Relaxed surfaces of PbTiO3 (P4mm)

Miller indices refer to the conventional cell with roughly a = 3.9 Å, c = 4.3 Å. A slab's termination, or an adsorbate's site, needn't be the most stable one. Unless it was free, the lattice is the bulk crystal's, which may come from another functional.

A (111) slab (36 O, 12 Pb and 12 Ti atoms), relaxed in r2SCAN with the first 26 atoms held:
60
Lattice="5.9057 0 0 0.9063 9.6491 0 0 0 28.6424" pbc="T T F"
O 4.344 0.721 11.997
O 3.095 3.133 11.997
O 6.078 3.149 12.018
O 1.845 5.546 11.997
O 3.578 7.974 12.018
O 6.501 7.958 11.997
Ti 1.494 3.834 12.92
Ti 4.9 8.659 12.92
Pb 4.282 2.219 13.97
Pb 1.782 7.043 13.97
O 0.172 0.089 14.342
O 3.095 0.073 14.321
O 1.845 2.486 14.321
O 0.595 4.898 14.321
O 3.578 4.914 14.342
O 5.251 7.31 14.321
Ti 1.494 0.774 15.244
Ti 4.9 5.599 15.244
Pb 1.782 3.983 16.293
Pb 5.188 8.808 16.293
O 0.595 1.838 16.645
O 5.251 4.25 16.645
O 4.001 6.663 16.645
O 2.751 9.075 16.645
O 3.578 1.854 16.666
O 1.078 6.678 16.666
O 4.349 5.704 7.229
O 0.682 0.567 7.275
Pb 3.127 7.7 7.35
O 4.918 8.739 7.876
Pb 1.132 2.481 8.343
Ti 6.398 9.492 8.481
Ti 4.48 5.363 8.913
O 4.259 3.656 9.526
O 1.576 8.429 9.53
O 5.45 1.321 9.633
O 3.084 6.298 9.64
O 6.062 5.995 9.745
O 2.506 1.464 9.783
Ti 3.914 2.106 10.597
Ti 1.458 6.849 10.59
Pb 0.891 0.437 11.614
Pb 4.264 5.315 11.941
Ti 4.902 2.607 17.608
Ti 2.433 7.33 17.605
Pb 1.843 1.014 18.517
Pb 5.132 5.79 18.639
O 0.975 3.403 18.846
O 4.281 8.384 18.832
O 4.036 3.653 18.931
O 2.739 5.992 18.969
O 1.396 8.322 18.981
O 5.047 1.229 19.115
Ti 5.73 9.084 19.608
Ti 2.089 4.378 19.89
O 0.861 5.427 20.81
Pb 4.933 2.899 20.926
O 2.821 3.424 21.226
Pb 1.868 7.367 21.196
O 5.909 8.679 21.312
